Relaxed point defects in Si3Ni4Be3Cu2 (P-3m1)

Each is one defect in a periodic cell, named by the atoms that it adds and removes. Nearby atoms may have rearranged, and its site needn't be the most stable one. Unless it was free, the lattice is the bulk crystal's, which may come from another functional.

One interstitial H atom (Be12Cu8HNi16Si12), relaxed in r2SCAN with the lattice free:
49
Lattice="3.8564 -6.6791 -0.0001 0.0209 0.0122 9.4561 -0.0315 -13.3766 -9.4734" pbc="T T T"
Si 1.878 -16.68 -9.469
Si 0.015 -13.453 -9.469
Cu 1.939 -16.737 -7.118
Cu -0.007 -13.369 -7.119
Si 1.912 -14.506 -6.272
Si 0.01 -11.153 -6.254
Ni 1.931 -12.28 -5.516
Ni -0.008 -8.925 -5.516
Be -0.001 -13.394 -4.751
Be 1.919 -16.72 -4.75
Ni 1.942 -14.489 -3.951
Ni -0.007 -11.162 -3.955
Si 1.928 -12.266 -3.194
Si 0.003 -8.935 -3.193
Cu 3.843 -13.392 -2.371
Cu 1.956 -10.028 -2.397
Be 1.931 -14.496 -1.56
Be 3.836 -11.153 -1.576
Be 0.061 -11.12 -1.635
Be 1.923 -7.837 -1.575
Ni 1.832 -5.644 -0.871
Ni 1.919 -12.272 -0.78
Ni -0.005 -8.94 -0.779
Ni 0.002 -2.252 -0.818
H 3.067 -18.317 -0.297
Si 3.841 -13.393 0.006
Si 1.967 -10.022 -0.026
Ni 1.952 -14.485 0.794
Ni 0.109 -11.093 0.848
Ni 1.955 -7.786 0.757
Ni 0.04 -4.472 0.757
Be 0.024 -2.24 1.538
Be 1.976 -12.261 1.552
Be 0.034 -8.894 1.552
Be 1.926 -5.592 1.562
Cu 1.965 -10.023 2.349
Cu 0.013 -6.697 2.374
Si 1.95 -7.801 3.171
Si 0.027 -4.468 3.171
Ni 1.955 -5.577 3.932
Ni 0.011 -2.246 3.923
Be 1.941 -10.037 4.708
Be 0.033 -6.686 4.726
Ni 1.959 -7.814 5.493
Ni 0.02 -4.454 5.492
Si 1.942 -5.584 6.233
Si 0.043 -2.228 6.241
Cu 1.955 -3.355 7.093
Cu 0.024 -0.008 7.092
